Relaxed surfaces of PbTiGeO6 (P312)

Miller indices refer to the conventional cell with roughly a = 5.0 Å, c = 4.6 Å. A slab's termination, or an adsorbate's site, needn't be the most stable one. Unless it was free, the lattice is the bulk crystal's, which may come from another functional.

A (10-11) slab (4 Ge, 24 O, 4 Pb and 4 Ti atoms), relaxed in r2SCAN+rVV10 with the first 15 atoms held:
36
Lattice="5.0243 0 0 2.5122 6.2955 0 0 0 26.4442" pbc="T T F"
Ti 2.512 3.93 11.112
O 1.575 2.247 11.376
Pb 2.512 0.281 11.636
O 5.895 4.584 11.924
Ge 5.024 2.927 12.16
O 4.32 1.204 12.466
O 3.449 3.741 12.805
O 1.641 0.082 13.639
O 5.728 2.698 13.895
Ti 5.024 0.922 14.257
O 6.599 5.535 14.52
Pb 2.512 3.569 14.781
O 3.383 1.576 15.068
Ge 5.024 6.215 15.305
O 4.32 4.492 15.611
O 6.617 5.931 7.361
O 3.419 2.355 7.569
Ti 2.791 0.701 8.035
O 4.188 5.203 8.129
O 0.959 1.241 8.553
Pb 5.013 3.24 8.57
Ge 2.62 5.837 8.845
O 1.849 4.115 9.289
O 3.537 0.442 9.706
O 4.15 3.055 10.531
O 3.26 5.669 10.653
O 0.952 0.75 15.927
O 1.494 3.326 16.681
O 5.722 6.037 17.079
Ti 4.943 4.327 17.599
Pb 5.05 0.604 17.84
O 3.965 2.546 17.954
Ge 2.262 3.039 18.273
O 3.291 4.902 18.269
O 1.64 1.448 18.855
O 6.019 4.069 19.036

A (11-20) slab (5 Ge, 30 O, 5 Pb and 5 Ti atoms), relaxed in r2SCAN+rVV10:
45
Lattice="4.5497 0 0 0 8.7024 0 0 0 28.031" pbc="T T F"
O 1.862 6.752 7.229
O 0.642 6.58 7.999
O 1.695 4.04 8.081
Ti 2.18 5.807 8.788
Pb 0.083 0.029 8.864
Ge 2.328 3.141 9.395
O 3.016 1.572 9.701
O 3.121 7.218 9.746
O 3.451 4.443 9.801
O 1.086 2.807 10.646
O 1.217 5.868 10.578
O 1.153 8.628 10.876
Ge 2.236 7.195 11.389
Ti 2.201 1.335 11.536
Pb 4.547 4.406 11.634
O 3.285 8.633 12.181
O 3.238 2.79 12.404
O 3.283 5.983 12.364
O 1.221 7.121 13.05
O 1.212 1.56 13.172
O 1.227 4.317 13.386
Ge 2.275 2.879 14.015
Ti 2.275 5.853 14.015
Pb 0 8.649 14.015
O 3.323 4.317 14.645
O 3.338 1.56 14.859
O 3.328 7.121 14.981
O 1.311 2.79 15.627
O 1.266 5.983 15.667
O 1.265 8.633 15.85
Pb 0.003 4.406 16.397
Ti 2.349 1.335 16.495
Ge 2.314 7.195 16.642
O 3.397 8.628 17.155
O 3.463 2.807 17.385
O 3.332 5.868 17.453
O 1.099 4.443 18.23
O 1.534 1.572 18.33
O 1.429 7.218 18.285
Ge 2.222 3.141 18.636
Pb 4.467 0.029 19.167
Ti 2.37 5.807 19.243
O 2.855 4.04 19.95
O 3.908 6.58 20.032
O 2.687 6.752 20.802

A (11-22) slab (7 Ge, 42 O, 7 Pb and 7 Ti atoms), relaxed in r2SCAN+rVV10:
63
Lattice="6.7782 0 0 0 8.7024 0 0 0 25.4051" pbc="T T F"
O 5.396 0.057 7.153
O 0.936 0.036 7.44
O 5.136 2.602 7.457
O 5.007 6.096 7.507
Pb 3.207 0.011 7.747
O 1.048 2.714 7.737
Ge 6.54 1.49 7.788
O 1.026 5.888 7.805
Ti 6.488 7.093 7.786
O 3.35 4.397 8.946
O 3.18 1.578 9.188
Ti 4.576 2.949 9.157
Pb 1.175 4.29 9.209
O 3.21 7.104 9.152
Ge 4.556 5.801 9.285
O 5.995 1.488 9.521
O 5.777 4.409 9.562
O 5.932 7.19 9.554
O 1.513 0.051 10.683
O 1.386 2.793 10.832
O 1.34 5.874 10.883
Ge 2.742 1.479 11.015
Ti 2.688 7.227 11.032
Pb 6.106 0.033 11.085
O 4.107 5.893 11.122
O 4.077 2.774 11.151
O 3.928 0.036 11.299
O 6.414 4.394 12.384
O 6.301 7.12 12.519
O 6.244 1.57 12.589
Ti 0.857 2.933 12.703
Pb 4.246 4.311 12.703
Ge 0.857 5.786 12.703
O 2.247 1.57 12.816
O 2.19 7.12 12.886
O 2.077 4.394 13.022
O 4.563 0.036 14.107
Pb 2.386 0.033 14.32
O 4.415 2.774 14.254
O 4.384 5.893 14.284
Ge 5.749 1.479 14.39
Ti 5.804 7.227 14.373
O 0.373 5.874 14.522
O 0.327 2.793 14.573
O 0.201 0.051 14.722
O 2.715 4.409 15.844
O 2.496 1.488 15.884
O 2.559 7.19 15.851
Ge 3.935 5.801 16.12
O 5.311 1.578 16.218
Ti 3.915 2.949 16.249
Pb 0.538 4.29 16.196
O 5.281 7.104 16.253
O 5.141 4.397 16.459
Ge 1.951 1.49 17.618
O 0.688 5.888 17.601
Ti 2.003 7.093 17.619
Pb 5.284 0.011 17.658
O 0.665 2.714 17.669
O 3.356 2.602 17.948
O 3.484 6.096 17.898
O 0.777 0.036 17.965
O 3.096 0.057 18.252

A (10-12) slab (6 Ge, 36 O, 6 Pb and 6 Ti atoms), relaxed in r2SCAN+rVV10 with the first 20 atoms held:
54
Lattice="5.0243 0 0 0 9.82 0 0 0 26.6123" pbc="T T F"
O 3.216 3.675 11.198
O 4.32 8.681 11.382
Ge 0 0.591 11.644
O 0.871 2.236 11.951
O 1.641 7.242 12.134
Pb 0 4.216 12.316
O 3.449 1.156 12.515
O 4.087 6.162 12.699
Ti 0 7.841 12.988
O 0.704 9.639 13.214
O 1.808 4.825 13.398
Ge 2.512 6.555 13.66
O 3.383 8.2 13.967
O 4.153 3.386 14.15
Pb 2.512 0.36 14.332
O 0.937 7.12 14.531
O 1.575 2.306 14.715
Ti 2.512 3.985 15.004
O 3.216 5.783 15.23
O 4.32 0.969 15.414
O 4.701 7.007 7.188
O 0.42 0.303 7.475
O 1.582 5.008 8.079
Ge 4.791 8.551 8.052
Pb 0.032 2.112 8.496
O 4.08 3.979 8.45
Ti 0.062 5.794 8.579
O 3.188 8.95 8.586
O 1.937 2.632 9.277
O 0.682 7.609 9.304
Ge 2.466 4.471 9.604
O 3.421 6.037 9.738
O 4.134 1.245 10.161
Pb 2.524 8.004 10.318
O 0.885 4.952 10.45
O 1.542 0.224 10.665
Ti 2.494 1.875 11.032
Ge 0.002 2.669 15.655
O 0.9 4.312 16.013
O 1.676 9.396 16.187
Pb 5.021 6.34 16.295
O 3.472 3.286 16.529
O 4.032 8.288 16.904
Ti 0.095 0.041 17.095
O 0.608 1.975 17.32
O 1.758 6.842 17.409
Ge 2.517 8.584 17.969
O 4.26 5.51 18.052
O 3.43 0.511 18.235
Pb 2.504 2.39 18.197
O 1.011 9.333 18.579
Ti 2.7 5.885 18.735
O 2.154 4.098 19.27
O 2.97 7.552 19.422

A (10-11) slab (6 Ge, 36 O, 6 Pb and 6 Ti atoms), relaxed in r2SCAN+rVV10 with the first 18 atoms held:
54
Lattice="5.0243 0 0 2.5122 6.2955 0 0 0 32.7334" pbc="T T F"
O 1.641 0.082 13.639
O 5.728 2.698 13.895
Ti 5.024 0.922 14.257
O 6.599 5.535 14.52
Pb 2.512 3.569 14.781
O 3.383 1.576 15.068
Ge 5.024 6.215 15.305
O 4.32 4.492 15.611
O 0.937 0.734 15.95
O 1.641 3.37 16.784
O 5.728 5.986 17.04
Ti 5.024 4.21 17.401
O 4.087 2.527 17.665
Pb 5.024 0.561 17.925
O 3.383 4.864 18.213
Ge 2.512 3.208 18.449
O 1.808 1.485 18.755
O 5.962 4.022 19.094
O 6.605 5.939 7.343
O 3.416 2.366 7.57
Ti 2.783 0.715 8.024
O 4.183 5.208 8.125
O 0.951 1.246 8.537
Pb 5.004 3.247 8.588
Ge 2.61 5.842 8.822
O 1.846 4.129 9.283
O 3.534 0.451 9.693
O 4.136 3.064 10.544
O 3.255 5.688 10.642
Ti 2.507 3.981 11.118
O 1.56 2.255 11.351
Pb 2.503 0.306 11.619
O 5.889 4.594 11.907
Ge 5.022 2.922 12.17
O 4.325 1.192 12.471
O 3.439 3.747 12.809
O 4.168 0.347 19.93
O 3.223 2.983 20.175
Ti 2.524 1.216 20.532
O 4.1 5.812 20.832
Pb 5.049 3.853 21.09
O 0.902 1.846 21.405
Ge 5.038 0.154 21.595
O 6.805 4.793 22.023
O 3.488 1.039 22.198
O 4.031 3.626 22.993
O 0.722 0.027 23.388
Ti 2.442 4.636 23.972
Pb 2.556 0.895 24.114
O 1.477 2.846 24.292
Ge 4.79 3.304 24.58
O 5.84 5.227 24.63
O 4.163 1.721 25.147
O 3.558 4.347 25.372
